Relaxed surfaces of IrPt7Ti8Ge8 (F-43m)

Miller indices refer to the conventional cell with roughly a = 11.9 Å. A slab's termination, or an adsorbate's site, needn't be the most stable one. Unless it was free, the lattice is the bulk crystal's, which may come from another functional.

A (111) slab (16 Ge, 2 Ir, 14 Pt and 16 Ti atoms), relaxed in r2SCAN with the first 24 atoms held:
48
Lattice="8.4088 0 0 -4.2044 7.2822 0 0 0 26.7411" pbc="T T F"
Ti 0 0 10.757
Ti -2.1 3.642 10.779
Ti 2.1 3.642 10.779
Ti 0 7.28 10.779
Pt 0 2.435 11.633
Pt 4.204 2.427 11.638
Pt -2.095 6.065 11.633
Pt 2.095 6.065 11.633
Ge 2.097 1.211 12.499
Ge 6.312 1.211 12.499
Ge 0 4.855 12.525
Ge 4.204 4.861 12.499
Ti 0 2.449 14.221
Ti 4.204 2.427 14.216
Ti -2.083 6.058 14.221
Ti 2.083 6.058 14.221
Pt 2.109 1.218 15.077
Pt 6.3 1.218 15.077
Pt 4.204 4.847 15.077
Ir 0 4.855 15.071
Ge 0 0 15.923
Ge -2.079 3.655 15.92
Ge 2.079 3.655 15.92
Ge 0 7.255 15.92
Ti 2.082 1.202 7.512
Ti 6.327 1.202 7.512
Ti 0 4.855 7.506
Ti 4.204 4.878 7.512
Ir 0 0 8.241
Pt -2.099 3.643 8.186
Pt 2.099 3.643 8.186
Pt 0 7.278 8.186
Ge 0 2.416 9.03
Ge 4.204 2.427 9.034
Ge -2.112 6.074 9.03
Ge 2.112 6.074 9.03
Ti 2.104 1.215 17.681
Ti 6.305 1.215 17.681
Ti 0 4.855 17.654
Ti 4.204 4.853 17.681
Pt 0 0 18.472
Pt 4.204 0.003 18.475
Pt 2.104 3.64 18.475
Pt 6.304 3.64 18.475
Ge 0 2.429 19.087
Ge 4.204 2.427 19.092
Ge -2.101 6.068 19.087
Ge 2.101 6.068 19.087

A (511) slab (40 Ge, 5 Ir, 35 Pt and 40 Ti atoms), relaxed in r2SCAN with the first 48 atoms held:
120
Lattice="8.4088 0 0 -4.2044 21.8467 0 0 0 25.5983" pbc="T T F"
Ti 0 8.922 10.793
Ti 4.204 8.902 10.803
Ti -2.083 19.82 10.814
Ti 2.083 19.82 10.814
Pt 2.109 4.444 11.085
Pt 6.3 4.444 11.085
Pt 0 15.376 11.077
Pt 4.204 15.374 11.087
Ge -2.079 10.928 11.357
Ge 2.079 10.928 11.357
Ge -4.204 21.843 11.368
Ge 0 21.82 11.383
Ti 2.104 2.023 11.944
Ti 6.304 2.023 11.944
Ti 0 12.932 11.927
Ti 4.204 12.944 11.946
Pt 2.109 8.503 12.233
Pt 6.3 8.503 12.233
Ir 0 19.419 12.231
Pt 4.204 19.417 12.241
Ge 0 4.052 12.515
Ge 4.204 4.064 12.54
Ge -2.097 14.968 12.521
Ge 2.097 14.968 12.521
Ti 2.121 6.065 13.102
Ti 6.288 6.065 13.102
Ti 0 17.014 13.082
Ti 4.204 16.994 13.091
Pt 0 1.618 13.375
Pt 4.204 1.621 13.366
Pt -2.109 12.535 13.374
Pt 2.109 12.535 13.374
Ge -2.079 19.019 13.646
Ge 2.079 19.019 13.646
Ge 0 8.087 13.657
Ge 4.204 8.064 13.671
Ti 2.104 10.115 14.232
Ti 6.304 10.115 14.232
Ti 0 21.023 14.216
Ti 4.204 21.035 14.235
Pt 0 5.661 14.529
Ir 4.204 5.664 14.52
Pt -2.109 16.594 14.522
Pt 2.109 16.594 14.522
Ge 2.107 1.213 14.809
Ge 6.301 1.213 14.809
Ge 0 12.143 14.804
Ge 4.204 12.155 14.828
Ti 2.106 8.172 7.745
Ti 6.302 8.172 7.745
Ti 0 19.11 7.744
Ir 0 3.115 7.806
Pt 4.204 3.111 7.798
Pt -2.097 14.049 7.803
Pt 2.097 14.049 7.803
Ti 4.204 19.123 7.75
Ge 0 9.799 7.921
Ge 4.204 9.797 7.927
Ge -2.101 20.75 7.908
Ge 2.101 20.75 7.908
Ti 4.204 0.653 8.523
Ti 0 0.759 8.526
Ti -2.069 11.576 8.537
Ti 2.069 11.576 8.537
Pt 0 7.262 8.795
Pt 4.204 7.252 8.814
Pt -2.099 18.196 8.802
Pt 2.099 18.196 8.802
Ge 2.079 2.822 9.027
Ge 6.329 2.822 9.027
Ge 0 13.707 9.047
Ge 4.204 13.738 9.028
Ti 0 4.817 9.597
Ti 4.204 4.853 9.637
Ti -2.098 15.791 9.629
Ti 2.098 15.791 9.629
Pt 2.108 0.435 9.985
Pt 6.301 0.435 9.985
Ir 0 11.338 9.969
Pt 4.204 11.35 9.988
Ge 2.091 6.848 10.234
Ge 6.318 6.848 10.234
Ge 4.204 17.782 10.226
Ge 0 17.799 10.256
Ti 0 3.268 15.397
Ti 4.204 3.279 15.382
Ti -2.13 14.185 15.397
Ti 2.13 14.185 15.397
Pt 0 9.728 15.635
Pt 4.204 9.724 15.644
Pt -2.109 20.648 15.64
Pt 2.109 20.648 15.64
Ge 2.128 5.167 16.002
Ge 6.281 5.167 16.002
Ge 0 16.084 16.026
Ge 4.204 16.05 16.057
Ti 0 7.307 16.443
Ti 4.204 7.264 16.421
Ti -2.107 18.234 16.437
Ti 2.107 18.234 16.437
Pt 2.098 2.723 16.781
Pt 6.311 2.723 16.781
Pt 0 13.647 16.778
Ir 4.204 13.618 16.795
Ge 2.093 9.483 17.2
Ge 6.316 9.483 17.2
Ge 0 20.427 17.183
Ge 4.204 20.413 17.197
Pt 2.088 7.025 17.731
Pt 6.32 7.025 17.731
Ti 4.204 11.227 17.747
Pt 4.204 17.941 17.735
Pt 0 17.961 17.725
Ti 2.098 0.275 17.767
Ti 6.311 0.275 17.767
Ti 0 11.185 17.751
Ge 0 1.923 17.929
Ge 4.204 1.915 17.916
Ge -2.109 12.888 17.895
Ge 2.109 12.888 17.895

A (100) slab (16 Ge, 2 Ir, 14 Pt and 16 Ti atoms), relaxed in r2SCAN with the first 20 atoms held:
48
Lattice="8.4088 0 0 0 8.4088 0 0 0 26.5919" pbc="T T F"
Ge 2.107 0 11.813
Ge 6.301 0 11.813
Ti 0 2.104 11.811
Ti 4.204 2.121 11.796
Ge 2.126 4.204 11.793
Ge 6.283 4.204 11.793
Ti 0 6.304 11.811
Ti 4.204 6.288 11.796
Pt 2.095 2.109 13.296
Pt 6.314 2.109 13.296
Pt 2.095 6.3 13.296
Pt 6.314 6.3 13.296
Ti 2.083 0 14.796
Ti 6.325 0 14.796
Ge 0 2.079 14.799
Ge 4.204 2.097 14.779
Ti 2.1 4.204 14.781
Ti 6.309 4.204 14.781
Ge 0 6.33 14.799
Ge 4.204 6.312 14.779
Pt 2.105 6.341 7.622
Pt 6.304 6.341 7.622
Ge 0 2.095 8.78
Ge 4.204 2.099 8.786
Ge 0 6.317 8.84
Ti 2.096 0.236 8.86
Ti 6.313 0.236 8.86
Ti 2.143 4 8.884
Ti 6.265 4 8.884
Ge 4.204 6.282 8.859
Pt 0 0.002 10.344
Pt 4.204 0.002 10.328
Pt 0 4.205 10.331
Ir 4.204 4.191 10.317
Pt 4.204 4.228 16.242
Pt 0 4.23 16.257
Ir 0 8.378 16.268
Pt 4.204 8.384 16.26
Ti 0 2.048 17.641
Ti 4.204 2.105 17.65
Ti 0 6.35 17.739
Ge 2.115 4.397 17.837
Ge 6.293 4.397 17.837
Ti 4.204 6.3 17.772
Ge 2.092 8.267 17.825
Ge 6.317 8.267 17.825
Pt 2.113 2.14 18.948
Pt 6.296 2.14 18.948

A (110) slab (24 Ge, 3 Ir, 21 Pt and 24 Ti atoms), relaxed in r2SCAN with the first 24 atoms held:
72
Lattice="8.4088 0 0 0 11.8919 0 0 0 25.2345" pbc="T T F"
Ge 0 1.47 11.601
Ge 4.204 1.49 11.583
Pt 2.095 2.973 11.571
Pt 6.314 2.973 11.571
Ti 0 4.458 11.576
Ti 4.204 4.473 11.559
Ge 0 7.436 11.573
Ge 4.204 7.416 11.554
Pt 2.109 8.919 11.585
Pt 6.3 8.919 11.585
Ti 0 10.419 11.597
Ti 4.204 10.404 11.58
Ir 0 0 13.68
Ti 2.083 1.473 13.68
Ti 6.325 1.473 13.68
Ge 2.107 4.456 13.68
Ge 6.301 4.456 13.68
Pt 0 5.946 13.68
Pt 4.204 5.956 13.68
Ti 2.104 7.434 13.68
Ti 6.304 7.434 13.68
Ge 2.079 10.422 13.68
Ge 6.33 10.422 13.68
Pt 4.204 11.882 13.68
Ge 0 1.477 7.3
Ge 4.204 1.476 7.324
Ge 0 7.466 7.315
Ti 0 4.488 7.419
Ti 0 10.483 7.403
Ti 4.204 10.506 7.408
Pt 2.09 2.987 7.496
Pt 6.319 2.987 7.496
Ti 4.204 4.427 7.466
Ge 4.204 7.609 7.513
Pt 2.085 8.995 7.492
Pt 6.324 8.995 7.492
Ir 4.204 5.927 9.436
Ti 2.097 1.48 9.465
Ti 6.312 1.48 9.465
Ge 2.125 4.496 9.495
Ge 6.284 4.496 9.495
Pt 0 5.913 9.473
Ti 2.107 7.41 9.457
Ti 6.302 7.41 9.457
Ge 2.098 10.433 9.509
Ge 6.311 10.433 9.509
Pt 0 11.877 9.487
Pt 4.204 11.873 9.492
Ge 0 1.487 15.736
Ge 4.204 1.521 15.751
Pt 2.094 2.957 15.807
Pt 6.315 2.957 15.807
Ti 0 4.45 15.802
Ti 4.204 4.485 15.819
Ge 4.204 7.416 15.787
Ge 0 7.46 15.762
Pt 2.11 8.89 15.767
Pt 6.298 8.89 15.767
Ti 0 10.402 15.764
Ti 4.204 10.38 15.778
Pt 4.204 0.028 17.748
Pt 0 0.018 17.763
Ti 2.101 1.461 17.829
Ti 6.307 1.461 17.829
Ir 4.204 5.931 17.768
Pt 0 6 17.772
Ti 2.139 7.476 17.839
Ti 6.27 7.476 17.839
Ge 2.097 4.581 17.891
Ge 6.312 4.581 17.891
Ge 2.108 10.416 17.921
Ge 6.301 10.416 17.921

A (511) slab (40 Ge, 5 Ir, 35 Pt and 40 Ti atoms), relaxed in r2SCAN with the first 48 atoms held:
120
Lattice="8.4088 0 0 -4.2044 21.8467 0 0 0 25.6008" pbc="T T F"
Ti 2.104 10.115 10.789
Ti 6.304 10.115 10.789
Ti 0 21.023 10.773
Ti 4.204 21.035 10.791
Pt 0 5.661 11.086
Ir 4.204 5.664 11.077
Pt -2.109 16.594 11.079
Pt 2.109 16.594 11.079
Ge 2.107 1.213 11.366
Ge 6.301 1.213 11.366
Ge 0 12.143 11.361
Ge 4.204 12.155 11.385
Ti 0 3.238 11.937
Ti 4.204 3.258 11.927
Ti -2.121 14.156 11.948
Ti 2.121 14.156 11.948
Pt 0 9.71 12.221
Pt 4.204 9.712 12.212
Pt -2.109 20.626 12.219
Pt 2.109 20.626 12.219
Ge 2.126 5.264 12.491
Ge 6.283 5.264 12.491
Ge 0 16.179 12.502
Ge 4.204 16.156 12.517
Ti 0 7.28 13.08
Ti 4.204 7.268 13.061
Ti -2.104 18.206 13.078
Ti 2.104 18.206 13.078
Pt 2.095 2.839 13.367
Pt 6.314 2.839 13.367
Pt 0 13.753 13.375
Ir 4.204 13.755 13.365
Ge 0 20.234 13.649
Ge 2.107 9.304 13.655
Ge 6.301 9.304 13.655
Ge 4.204 20.246 13.674
Ti 2.083 0.401 14.236
Ti 6.325 0.401 14.236
Ti 0 11.33 14.226
Ti 4.204 11.35 14.216
Pt 2.095 6.871 14.508
Pt 6.314 6.871 14.508
Pt 0 17.801 14.51
Pt 4.204 17.804 14.5
Ge 0 2.4 14.805
Ge 4.204 2.423 14.791
Ge -2.126 13.355 14.78
Ge 2.126 13.355 14.78
Ti 0 9.391 7.729
Ti 4.204 9.393 7.729
Ti -2.081 20.282 7.712
Ti 2.081 20.282 7.712
Pt 2.107 4.31 7.793
Pt 6.302 4.31 7.793
Pt 4.204 15.242 7.794
Pt 0 15.252 7.791
Ge 0 0.089 7.909
Ge 4.204 0.095 7.894
Ge -2.1 11.028 7.891
Ge 2.1 11.028 7.891
Ti 2.103 1.853 8.503
Ti 6.306 1.853 8.503
Ti 0 12.793 8.507
Ti 4.204 12.782 8.51
Pt 2.107 8.492 8.795
Pt 6.302 8.492 8.795
Pt 4.204 19.406 8.801
Ir 0 19.458 8.819
Ge 0 4.025 9.023
Ge -2.098 14.957 9.026
Ge 2.098 14.957 9.026
Ge 4.204 4.046 9.059
Ti 2.129 6.07 9.639
Ti 6.28 6.07 9.639
Ti 0 17.042 9.619
Ti 4.204 17.003 9.626
Pt 0 1.638 9.978
Pt 4.204 1.635 9.963
Pt -2.104 12.556 9.969
Pt 2.104 12.556 9.969
Ge 4.204 8.041 10.225
Ge 0 8.059 10.211
Ge -2.08 18.991 10.203
Ge 2.08 18.991 10.203
Ti 2.097 4.48 15.374
Ti 6.312 4.48 15.374
Ti 0 15.397 15.382
Ti 4.204 15.383 15.36
Ir 0 0.019 15.648
Pt 4.204 0.015 15.636
Pt -2.088 10.946 15.635
Pt 2.088 10.946 15.635
Ge 0 6.387 16.012
Ge 4.204 6.388 16.006
Ge -2.107 17.288 16.011
Ge 2.107 17.288 16.011
Ti 0 19.447 16.434
Ti 4.204 19.494 16.429
Ti 2.028 8.517 16.454
Ti 6.38 8.517 16.454
Pt 0 3.947 16.779
Pt 4.204 3.938 16.765
Pt -2.099 14.844 16.777
Pt 2.099 14.844 16.777
Ge 0 10.625 17.183
Ge 4.204 10.682 17.161
Ge -2.108 21.604 17.162
Ge 2.108 21.604 17.162
Ti 0 1.459 17.71
Ir 0 8.197 17.717
Pt 4.204 8.235 17.707
Ti -2.12 12.392 17.749
Ti 2.12 12.392 17.749
Pt -2.095 19.134 17.718
Pt 2.095 19.134 17.718
Ti 4.204 1.479 17.763
Ge 2.112 3.136 17.893
Ge 6.297 3.136 17.893
Ge 0 14.022 17.893
Ge 4.204 14.054 17.918

A (111) slab (16 Ge, 2 Ir, 14 Pt and 16 Ti atoms), relaxed in r2SCAN with the first 24 atoms held:
48
Lattice="8.4088 0 0 -4.2044 7.2822 0 0 0 26.7318" pbc="T T F"
Ti 0 0 10.809
Ti 4.204 0.022 10.814
Ti 2.121 3.63 10.814
Ti 6.288 3.63 10.814
Pt 0 2.419 11.67
Ir 4.204 2.427 11.664
Pt -2.109 6.073 11.67
Pt 2.109 6.073 11.67
Ge 2.126 1.227 12.513
Ge 6.283 1.227 12.513
Ge 4.204 4.828 12.513
Ge 0 4.855 12.516
Ti 0 2.425 14.238
Ti 4.204 2.427 14.216
Ti -2.104 6.07 14.238
Ti 2.104 6.07 14.238
Pt 2.095 1.21 15.091
Pt 6.314 1.21 15.091
Pt 0 4.855 15.097
Pt 4.204 4.863 15.091
Ge 0 0 15.984
Ge 4.204 0.006 15.957
Ge 2.107 3.638 15.957
Ge 6.301 3.638 15.957
Ti 2.104 1.215 7.537
Ti 6.304 1.215 7.537
Ti 0 4.855 7.534
Ti 4.204 4.852 7.537
Pt 0 0 8.2
Pt 4.204 0.002 8.197
Pt 2.104 3.64 8.197
Pt 6.305 3.64 8.197
Ge 0 2.431 9.075
Ge 4.204 2.427 9.103
Ge -2.1 6.067 9.075
Ge 2.1 6.067 9.075
Ti 2.088 1.205 17.703
Ti 6.321 1.205 17.703
Ti 0 4.855 17.712
Ti 4.204 4.871 17.703
Ir 0 0 18.502
Pt -2.1 3.642 18.503
Pt 2.1 3.642 18.503
Pt 0 7.28 18.503
Ge 0 2.393 19.123
Ge 4.204 2.427 19.123
Ge -2.132 6.086 19.123
Ge 2.132 6.086 19.123

A (100) slab (16 Ge, 2 Ir, 14 Pt and 16 Ti atoms), relaxed in r2SCAN:
48
Lattice="8.4088 0 0 0 8.4088 0 0 0 26.5919" pbc="T T F"
Pt 6.261 2.14 7.661
Pt 2.148 6.269 7.661
Ge 0.096 2.094 8.787
Ge 4.043 2.115 8.78
Ge 4.366 6.293 8.78
Ge 8.313 6.314 8.787
Ti 2.051 0.084 8.898
Ti 2.102 4.047 8.875
Ti 6.307 4.361 8.875
Ti 6.358 8.325 8.898
Ir 0 0 10.324
Pt 4.204 0 10.333
Pt 0 4.204 10.344
Pt 4.204 4.204 10.362
Ge 2.08 0.005 11.8
Ti 0.002 2.083 11.796
Ti 4.194 2.093 11.81
Ge 2.097 4.196 11.825
Ge 6.312 4.212 11.825
Ti 4.215 6.316 11.81
Ti 8.407 6.326 11.796
Ge 6.329 8.404 11.8
Pt 2.108 2.091 13.305
Pt 6.296 2.097 13.287
Pt 2.113 6.312 13.287
Pt 6.301 6.317 13.305
Ti 6.297 0.01 14.782
Ge 4.209 2.124 14.792
Ge 8.401 2.108 14.766
Ti 2.122 4.207 14.796
Ti 6.287 4.202 14.796
Ge 0.008 6.301 14.766
Ge 4.199 6.285 14.792
Ti 2.111 8.399 14.782
Pt 0 0 16.23
Pt 0 4.204 16.248
Pt 4.204 0 16.259
Ir 4.204 4.204 16.268
Ti 8.252 2.103 17.717
Ti 4.288 2.154 17.693
Ti 0.157 6.306 17.717
Ti 4.121 6.255 17.693
Ge 6.32 0.162 17.812
Ge 6.299 4.108 17.805
Ge 2.11 4.301 17.805
Ge 2.089 8.247 17.812
Pt 2.065 2.056 18.931
Pt 6.344 6.352 18.931

A (311) slab (24 Ge, 3 Ir, 21 Pt and 24 Ti atoms), relaxed in r2SCAN with the first 32 atoms held:
72
Lattice="8.4088 0 0 -4.2044 13.9444 0 0 0 25.0314" pbc="T T F"
Pt 2.109 1.908 10.51
Pt 6.3 1.908 10.51
Pt 0 8.878 10.499
Pt 4.204 8.874 10.507
Ti 0 6.327 10.936
Ti 4.204 6.336 10.956
Ti -2.083 13.305 10.968
Ti 2.083 13.305 10.968
Ge 0 1.265 11.846
Ge 4.204 1.239 11.857
Ge -2.097 8.238 11.855
Ge 2.097 8.238 11.855
Pt 2.109 5.698 12.297
Pt 6.3 5.698 12.297
Ir 0 12.677 12.3
Pt 4.204 12.673 12.309
Ti 2.104 3.17 12.747
Ti 6.304 3.17 12.747
Ti 0 10.164 12.744
Ti 4.204 10.143 12.751
Ge 0 5.077 13.644
Ge -2.079 12.05 13.63
Ge 2.079 12.05 13.63
Ge 4.204 5.085 13.67
Pt 0 2.535 14.093
Pt 4.204 2.54 14.084
Pt -2.109 9.514 14.096
Pt 2.109 9.514 14.096
Ti -4.204 13.942 14.542
Ti 0 13.933 14.521
Ti 2.121 6.967 14.553
Ti 6.288 6.967 14.553
Ti 2.083 6.107 7.829
Ti 6.326 6.107 7.829
Ti 0 13.081 7.844
Ti 4.204 13.098 7.865
Ge 2.106 0.727 8.231
Ge 6.303 0.727 8.231
Ge 0 7.703 8.218
Ge 4.204 7.686 8.235
Pt 4.204 5.031 8.733
Pt -2.097 11.995 8.726
Pt 2.097 11.995 8.726
Ir 0 5.089 8.772
Ti 0 2.499 9.088
Ti 4.204 2.451 9.067
Ti -2.1 9.423 9.059
Ti 2.1 9.423 9.059
Ge 2.084 4.391 10.022
Ge 6.325 4.391 10.022
Ge 4.204 11.366 10.042
Ge 0 11.381 10.076
Ge 2.106 1.774 15.413
Ge 6.303 1.774 15.413
Ge 0 8.748 15.417
Ge 4.204 8.721 15.423
Ir 4.204 6.241 15.887
Pt 0 6.253 15.873
Pt -2.109 13.225 15.877
Pt 2.109 13.225 15.877
Ti 0 3.771 16.313
Ti 4.204 3.798 16.309
Ti -2.105 10.738 16.31
Ti 2.105 10.738 16.31
Ge 2.124 5.629 17.091
Ge 6.285 5.629 17.091
Ge 0 12.595 17.121
Ge 4.204 12.582 17.13
Pt 2.097 3.158 17.484
Pt 6.312 3.158 17.484
Pt 0 10.143 17.488
Pt 4.204 10.119 17.484

A (210) slab (32 Ge, 4 Ir, 28 Pt and 32 Ti atoms), relaxed in r2SCAN with the first 28 atoms held:
96
Lattice="11.8919 0 0 -5.9459 13.2955 0 0 0 25.3364" pbc="T T F"
Pt 2.973 3.997 11.343
Pt 8.919 3.98 11.334
Ir 0 10.636 11.339
Pt 5.946 10.636 11.339
Ti 1.473 2 12.021
Ge 4.456 1.993 11.998
Ti 7.434 1.994 12.001
Ge 10.422 2.002 12.026
Ti 4.458 8.64 12.004
Ge 7.436 8.637 12.005
Ti -1.473 8.66 11.997
Ge 1.47 8.664 11.996
Pt 8.919 0.004 12.659
Pt 0.01 6.648 12.668
Pt 5.936 6.648 12.668
Pt -2.973 13.291 12.677
Ti -1.473 4.636 13.339
Ge 1.47 4.631 13.34
Ti 4.458 4.655 13.332
Ge 7.436 4.658 13.331
Ti -4.458 11.302 13.335
Ge -1.47 11.294 13.311
Ti 1.473 11.295 13.315
Ge 4.456 11.303 13.338
Ir 0 2.659 13.998
Pt 5.946 2.659 13.998
Pt -2.973 9.316 14.002
Pt 2.973 9.298 13.993
Pt 8.898 2.585 7.557
Pt -0.032 9.219 7.551
Ge 4.521 0.73 7.996
Ge 10.385 0.651 7.981
Ge 1.441 7.293 8.004
Ge 7.52 7.364 7.97
Ti 7.303 0.677 8.109
Ti -1.618 7.322 8.114
Ti 1.894 1.025 8.271
Ti 4.9 7.642 8.288
Pt -0.058 5.361 8.771
Ir 5.972 5.394 8.79
Pt -2.988 12.007 8.772
Pt 2.92 12.024 8.762
Ti 4.403 3.264 9.318
Ge 1.533 3.405 9.266
Ge 7.35 3.392 9.317
Ti 7.339 9.871 9.3
Ge 4.498 10.046 9.265
Ti -1.464 3.299 9.386
Ge -1.54 10.035 9.354
Ti 1.489 9.964 9.401
Pt 0.035 1.337 9.99
Pt 3.007 7.984 9.992
Pt 5.966 1.34 10.073
Pt -2.963 7.994 10.066
Ti 1.497 5.999 10.65
Ge 4.452 5.961 10.642
Ti 7.389 5.971 10.641
Ti 4.463 12.646 10.64
Ge -1.521 5.976 10.714
Ge -4.483 12.617 10.665
Ti -1.479 12.603 10.684
Ge 1.445 12.597 10.71
Ge 1.432 0.707 14.633
Ti 10.42 0.688 14.649
Ti 1.497 7.308 14.648
Ti 4.455 0.658 14.692
Ge 7.413 0.664 14.66
Ge -1.521 7.309 14.658
Ge 4.45 7.343 14.661
Ti 7.39 7.32 14.718
Pt 2.997 5.297 15.255
Pt 5.969 11.947 15.263
Pt 8.927 5.32 15.37
Pt 0.019 11.973 15.352
Ti -1.433 9.989 15.949
Ge 4.359 3.221 15.996
Ge -1.439 3.27 16.036
Ti 7.481 3.334 15.964
Ti 1.351 3.41 16.01
Ge 7.332 9.879 16.015
Ti 4.364 10.046 16.037
Ge 1.544 9.931 16.069
Pt 0.03 7.939 16.538
Pt 2.866 1.277 16.577
Pt 8.938 1.279 16.553
Ir 5.879 7.929 16.57
Ti -1.003 5.634 17.017
Ti 1.922 12.293 17.057
Ti 4.35 5.98 17.212
Ti -4.61 12.599 17.24
Ge 1.58 5.931 17.348
Ge 7.309 6.003 17.303
Ge -1.562 12.65 17.325
Ge 4.533 12.561 17.358
Pt 5.894 4.035 17.767
Pt -3.004 10.696 17.766

A (331) slab (32 Ge, 4 Ir, 28 Pt and 32 Ti atoms), relaxed in r2SCAN with the first 40 atoms held:
96
Lattice="8.4088 0 0 4.2044 18.3266 0 0 0 24.9576" pbc="T T F"
Pt 2.095 3.378 10.426
Pt 6.314 3.378 10.426
Pt 4.204 12.539 10.42
Pt 8.409 12.549 10.417
Ge 8.409 1.908 10.742
Ge 4.204 1.931 10.755
Ge 6.312 11.089 10.761
Ge 10.506 11.089 10.761
Ti 2.121 8.186 11.446
Ti 6.288 8.186 11.446
Ti 4.204 17.371 11.421
Ti 8.409 17.36 11.441
Pt 8.409 6.742 11.786
Ir 4.204 6.752 11.784
Pt 6.314 15.914 11.777
Pt 10.504 15.914 11.777
Ge 2.126 5.321 12.121
Ge 6.283 5.321 12.121
Ge 4.204 14.473 12.129
Ge 8.409 14.458 12.151
Ti 2.1 2.413 12.806
Ti 6.309 2.413 12.806
Ti 4.204 11.574 12.809
Ti 8.409 11.592 12.822
Pt 4.204 0.965 13.148
Pt 8.409 0.974 13.145
Pt 6.3 10.129 13.154
Pt 10.518 10.129 13.154
Ge 4.204 8.66 13.47
Ge 8.409 8.683 13.483
Ge 6.301 17.841 13.49
Ge 10.516 17.841 13.49
Ti 4.204 5.796 14.149
Ti 8.409 5.785 14.169
Ti 6.325 14.938 14.174
Ti 10.492 14.938 14.174
Pt 2.095 4.339 14.505
Pt 6.314 4.339 14.505
Pt 4.204 13.494 14.514
Ir 8.409 13.504 14.512
Ti 2.106 7.159 7.53
Ti 6.302 7.159 7.53
Ti 4.204 16.35 7.533
Ti 8.409 16.306 7.538
Pt 4.204 5.813 7.837
Pt 8.409 5.825 7.846
Pt 6.303 14.969 7.842
Pt 10.515 14.969 7.842
Ge 2.098 4.342 7.996
Ge 6.311 4.342 7.996
Ge 4.204 13.477 7.978
Ge 8.409 13.459 7.958
Ti 2.079 1.498 8.723
Ti 6.33 1.498 8.723
Ti 4.204 10.688 8.701
Ti 8.409 10.695 8.698
Pt 4.204 0.033 9.023
Pt 6.303 9.213 9.008
Pt 10.515 9.213 9.008
Ir 8.409 0.011 9.063
Ge 4.204 7.786 9.423
Ge 8.409 7.811 9.397
Ge 6.295 16.971 9.38
Ge 10.522 16.971 9.38
Ti 4.204 4.835 10.127
Ti 8.409 4.809 10.114
Ti 6.308 13.976 10.103
Ti 10.51 13.976 10.103
Ge 4.204 2.94 14.797
Ge 8.409 2.908 14.831
Ge 6.328 12.108 14.79
Ge 10.489 12.108 14.79
Ti 8.409 0.02 15.598
Ti 2.107 9.13 15.592
Ti 6.302 9.13 15.592
Ti 8.409 18.323 15.603
Pt 4.204 7.718 15.876
Pt 8.409 7.721 15.864
Pt 6.308 16.898 15.866
Pt 10.51 16.898 15.866
Ge 8.409 15.493 16.114
Ge 2.1 6.304 16.207
Ge 6.309 6.304 16.207
Ge 4.204 15.49 16.189
Ti 2.064 3.502 16.836
Ti 6.345 3.502 16.836
Ti 4.204 12.693 16.846
Ti 8.409 12.689 16.811
Pt 4.204 2.029 17.093
Ir 8.409 1.962 17.094
Pt 6.301 11.182 17.084
Pt 10.517 11.182 17.084
Ge 2.099 0.722 17.345
Ge 6.31 0.722 17.345
Ge 4.204 9.873 17.306
Ge 8.409 9.878 17.286

A (210) slab (32 Ge, 4 Ir, 28 Pt and 32 Ti atoms), relaxed in r2SCAN with the first 36 atoms held:
96
Lattice="11.8919 0 0 -5.9459 13.2955 0 0 0 24.6834" pbc="T T F"
Ge -1.49 4.652 10.673
Ti 1.488 4.653 10.676
Ge 4.476 4.661 10.7
Ti 7.419 4.659 10.696
Ge -4.476 11.323 10.671
Ti -1.488 11.299 10.679
Ge 1.49 11.296 10.68
Ti 4.473 11.319 10.672
Pt 2.973 2.663 11.334
Pt -0.01 9.307 11.343
Pt 5.956 9.307 11.343
Pt 8.919 2.655 11.352
Ti 1.473 0.659 11.99
Ge 4.456 0.666 12.013
Ti 7.434 0.665 12.01
Ge 10.422 0.657 11.986
Ti -1.488 7.315 12.007
Ge 1.49 7.317 12.006
Ti 4.473 7.295 12.014
Ge 7.416 7.29 12.015
Pt 0 5.318 12.673
Ir 5.946 5.318 12.673
Pt -2.973 11.957 12.668
Pt 2.973 11.975 12.677
Ge 1.49 3.319 13.339
Ti 4.473 3.342 13.331
Ge 7.416 3.346 13.33
Ti 10.404 3.322 13.338
Ti -4.458 9.971 13.335
Ge 4.456 9.97 13.332
Ge -1.47 9.979 13.36
Ti 1.473 9.978 13.355
Pt -0.01 1.33 14.002
Pt 5.956 1.33 14.002
Pt -2.973 7.982 13.993
Pt 2.973 7.973 14.011
Pt 3.071 1.214 7.525
Pt 8.961 1.262 7.532
Ir 0.026 7.934 7.534
Pt 6.034 7.888 7.528
Ge 7.587 5.906 7.888
Ge 1.539 5.98 7.914
Ge -1.329 12.532 7.874
Ge 4.549 12.577 7.959
Ti -1.46 6.101 8.107
Ti 4.427 6.068 8.102
Ti -4.523 12.7 8.119
Ti 1.424 12.691 8.094
Pt 5.911 4.059 8.748
Pt 2.925 10.688 8.75
Pt 0.004 4.049 8.756
Pt -2.976 10.687 8.755
Ge 1.449 2.041 9.308
Ge 7.392 2.084 9.317
Ge -1.501 8.71 9.318
Ge 4.419 8.726 9.308
Ti 10.446 1.948 9.397
Ti 4.474 1.976 9.386
Ti 1.456 8.593 9.354
Ti 7.453 8.62 9.397
Ir 0.032 -0.001 10.025
Pt 5.973 0.002 10.044
Pt 2.994 6.637 10.031
Pt -2.942 6.659 10.042
Ge -1.532 5.989 14.648
Ti 7.408 5.983 14.649
Ge -4.501 12.641 14.638
Ti 1.492 5.983 14.683
Ge 4.452 5.982 14.654
Ti -1.473 12.625 14.694
Ge 1.431 12.611 14.693
Ti 4.445 12.643 14.67
Pt 8.94 3.969 15.248
Pt 5.959 10.629 15.239
Pt 2.993 3.972 15.347
Ir 0.004 10.61 15.374
Ti 1.383 2.065 16.045
Ti 7.358 2.092 16.005
Ge 1.476 8.554 16.047
Ti -1.55 8.692 16.04
Ti 4.378 8.742 16.014
Ge 4.472 1.907 16.07
Ge 10.424 1.981 16.086
Ge 7.448 8.642 16.078
Pt -3.064 13.255 16.548
Pt 2.988 13.271 16.548
Pt -0.07 6.578 16.551
Pt 5.961 6.633 16.553
Ti 4.953 4.284 16.996
Ti 1.947 10.915 16.967
Ge -1.745 11.142 17.088
Ti -1.38 4.373 17.169
Ge 1.239 4.489 17.152
Ti -4.381 11.036 17.166
Ge 7.509 4.551 17.306
Ge 4.537 11.197 17.301
